Relaxed structures: R-3 ZnPtF6(01-12) on P42/mnm MgTa2O6(101)

2 cells of ZnPtF6(01-12) on 1 of MgTa2O6(101), with [2-1-10] along [010]; the film is strained by −3.7% and −4.3% in the plane and +1.7% along its normal. The learned potential PET-MAD placed the film on the substrate, for up to three pairs of terminations. DFT then relaxed up to 6 Å on each side of the interface, with the rest of the substrate held and the rest of the film rigid, and the same atoms of each slab alone.

The interface (60 F, 10 Mg, 60 O, 10 Pt, 20 Ta and 10 Zn atoms), relaxed in r2SCAN+rVV10:
170
Lattice="4.7057 0 0 0 10.3119 0 0 0 53.76" pbc="T T F"
O 4.175 10.279 7.082
O 1.292 3.389 7.264
Mg 0.153 1.803 7.492
O 3.883 7.61 8.427
O 3.348 2.398 8.649
Ta 4.54 9.388 8.628
Ta 2.143 4.157 8.703
O 1.369 5.855 8.706
O 1.134 0.635 8.827
O 3.772 4.888 9.628
Ta 0.018 6.63 9.901
O 3.344 10.017 9.915
Ta 2.395 1.444 10.042
O 1.002 8.355 9.988
O 1.368 3.18 10.127
O 3.754 2.049 11.331
O 3.339 7.137 11.267
Mg 4.661 3.934 11.405
Mg 2.318 8.99 11.403
O 1.413 0.574 11.533
O 0.975 5.746 11.458
O 3.242 4.536 12.686
O 3.807 9.691 12.693
Ta 0 1.157 12.782
Ta 2.353 6.313 12.782
O 0.95 2.876 12.968
O 1.403 8.032 12.968
O 3.303 1.855 14
O 3.756 7.011 14
Ta 2.353 3.574 14.186
Ta 0 8.73 14.186
O 0.897 0.197 14.282
O 1.456 5.353 14.282
O 3.756 4.156 15.464
O 3.303 9.312 15.464
Mg 2.353 0.861 15.578
Mg 0 6.017 15.578
O 1.403 2.722 15.691
O 0.95 7.878 15.691
O 3.809 1.526 16.873
O 3.25 6.681 16.873
Ta 0 3.304 16.969
Ta 2.353 8.46 16.969
O 0.95 5.023 17.155
O 1.403 10.179 17.155
O 3.303 4.002 18.187
O 3.756 9.158 18.187
Ta 0 0.566 18.373
Ta 2.353 5.721 18.373
O 0.897 2.344 18.469
O 1.456 7.5 18.469
O 3.303 1.148 19.651
O 3.756 6.303 19.651
Mg 2.353 3.008 19.765
Mg 0 8.165 19.765
O 1.403 4.87 19.878
O 0.95 10.025 19.878
O 3.809 3.673 21.06
O 3.25 8.829 21.06
Ta 2.353 0.296 21.156
Ta 0 5.452 21.156
O 1.403 2.015 21.342
O 0.95 7.171 21.342
O 3.756 0.994 22.374
O 3.303 6.15 22.374
Ta 4.659 2.725 22.566
Ta 2.39 7.867 22.567
O 0.877 4.502 22.669
O 1.484 9.639 22.676
O 3.274 3.305 23.819
O 3.777 8.427 23.867
Mg 0.044 10.295 23.913
O 0.964 1.848 24.005
Mg 2.336 5.158 23.965
O 1.383 7.01 24.059
O 3.421 0.738 25.224
Ta 2.222 2.483 25.361
O 3.719 5.798 25.403
Ta 0.1 7.615 25.417
O 1.336 4.169 25.617
O 0.957 9.284 25.697
O 3.616 3.234 26.483
O 3.26 8.258 26.531
Ta 2.608 10.137 26.627
O 1.451 1.383 26.689
Ta 4.541 4.805 26.781
O 0.988 6.58 26.804
Mg 2.565 7.096 27.962
O 3.459 0.187 28.178
O 3.645 5.501 28.297
F 0.344 3.23 28.475
F 4.491 8.041 28.694
F 2.169 8.608 29.469
F 2.507 3.45 29.632
F 1.512 6.192 29.583
F 1.389 0.909 29.675
Zn 3.22 0.149 30.062
Zn 3.278 5.142 30.2
Pt 0.86 2.671 30.265
Pt 0.654 7.772 30.375
F 3.938 1.808 30.876
F 0.242 4.384 30.916
F 4.606 9.407 31.021
F 3.8 6.879 31.055
F 1.53 2.266 32.041
F 2.449 4.927 32.093
F 1.552 7.505 32.082
F 2.425 10.111 32.087
F 0.021 0.446 33.25
F 3.869 3.04 33.261
F 0.039 5.594 33.268
F 3.852 8.182 33.295
Zn 0.777 2.134 33.923
Pt 3.147 4.712 33.897
Zn 0.776 7.299 33.942
Pt 3.136 9.871 33.886
F 2.396 1.218 34.537
F 2.396 6.374 34.537
F 1.547 3.841 34.55
F 1.547 8.997 34.55
F 3.915 4.486 35.673
F 3.915 9.642 35.673
F 0.014 1.913 35.783
F 0.014 7.069 35.783
F 1.52 0.024 36.902
F 2.386 2.561 36.907
F 1.52 5.18 36.902
F 2.386 7.717 36.907
Pt 0.79 1.684 37.56
Zn 3.136 4.265 37.559
Pt 0.79 6.84 37.56
Zn 3.136 9.421 37.559
F 3.9 0.806 38.215
F 0.043 3.339 38.203
F 3.9 5.962 38.215
F 0.043 8.495 38.203
F 1.562 1.451 39.338
F 1.562 6.607 39.338
F 2.367 4.034 39.449
F 2.367 9.19 39.449
F 3.872 2.145 40.568
F 0.033 4.682 40.572
F 3.872 7.301 40.568
F 0.033 9.838 40.572
Pt 3.142 3.808 41.209
Pt 3.142 8.963 41.209
Zn 0.766 1.22 41.262
Zn 0.766 6.376 41.262
F 2.418 0.323 41.869
F 1.564 2.913 41.883
F 2.418 5.479 41.869
F 1.564 8.069 41.883
F 3.963 3.56 42.957
F 3.963 8.716 42.957
F 0.029 0.989 43.165
F 0.029 6.145 43.165
F 1.533 4.146 44.337
F 1.533 9.302 44.337
F 2.382 1.584 44.362
F 2.382 6.74 44.362
Zn 3.249 3.275 44.767
Zn 3.249 8.431 44.767
Pt 0.792 0.665 44.98
Pt 0.792 5.821 44.98
F 0.027 2.325 45.645
F 3.92 4.888 45.615
F 0.027 7.481 45.645
F 3.92 10.044 45.615
F 1.535 0.359 46.691
F 1.535 5.515 46.691

The strained slab of R-3 ZnPtF6(01-12) alone (60 F, 10 Pt and 10 Zn atoms), relaxed in r2SCAN+rVV10:
80
Lattice="4.7057 0 0 0 10.3119 0 0 0 32" pbc="T T F"
F 0.046 3.03 6.876
F 0.046 8.186 6.876
F 1.556 1.053 7.913
F 1.556 6.21 7.913
F 2.366 3.643 7.954
F 2.366 8.8 7.954
Pt 0.786 2.71 8.585
Pt 0.786 7.866 8.585
Zn 3.031 0.1 8.794
Zn 3.031 5.256 8.794
F 3.896 1.788 9.191
F 0.038 4.383 9.221
F 3.896 6.944 9.19
F 0.039 9.54 9.22
F 1.535 2.375 10.404
F 1.534 7.529 10.404
F 2.327 4.966 10.608
F 2.327 10.122 10.608
F 0.009 0.464 11.68
F 3.861 3.053 11.7
F 0.008 5.62 11.68
F 3.861 8.209 11.7
Zn 0.808 2.16 12.287
Zn 0.808 7.316 12.287
Pt 3.142 4.724 12.354
Pt 3.142 9.88 12.354
F 2.399 1.227 12.978
F 1.55 3.85 12.99
F 2.399 6.383 12.978
F 1.55 9.006 12.99
F 3.918 4.495 14.113
F 3.918 9.651 14.113
F 0.017 1.922 14.223
F 0.017 7.078 14.223
F 1.522 0.033 15.343
F 2.389 2.57 15.347
F 1.522 5.189 15.343
F 2.389 7.726 15.347
Pt 0.793 1.693 16.001
Zn 3.139 4.274 16
Pt 0.793 6.849 16.001
Zn 3.139 9.43 16
F 0.046 3.348 16.643
F 0.046 8.504 16.643
F 3.903 0.815 16.656
F 3.903 5.971 16.656
F 1.565 1.46 17.779
F 1.565 6.616 17.779
F 2.37 4.043 17.889
F 2.37 9.199 17.889
F 3.875 2.154 19.009
F 0.036 4.691 19.013
F 3.875 7.31 19.009
F 0.036 9.847 19.013
Pt 3.145 3.817 19.649
Pt 3.145 8.973 19.649
Zn 0.769 1.229 19.702
Zn 0.769 6.385 19.702
F 2.421 0.333 20.309
F 1.567 2.922 20.324
F 2.421 5.488 20.309
F 1.567 8.078 20.324
F 3.966 3.569 21.398
F 3.966 8.725 21.398
F 0.032 0.998 21.606
F 0.032 6.154 21.606
F 2.385 1.593 22.802
F 1.536 4.155 22.777
F 2.385 6.749 22.802
F 1.536 9.311 22.777
Zn 3.252 3.284 23.208
Zn 3.252 8.44 23.208
Pt 0.795 0.674 23.421
Pt 0.795 5.83 23.421
F 0.03 2.334 24.086
F 3.922 4.897 24.055
F 0.03 7.49 24.086
F 3.922 10.053 24.055
F 1.538 0.368 25.132
F 1.538 5.524 25.132
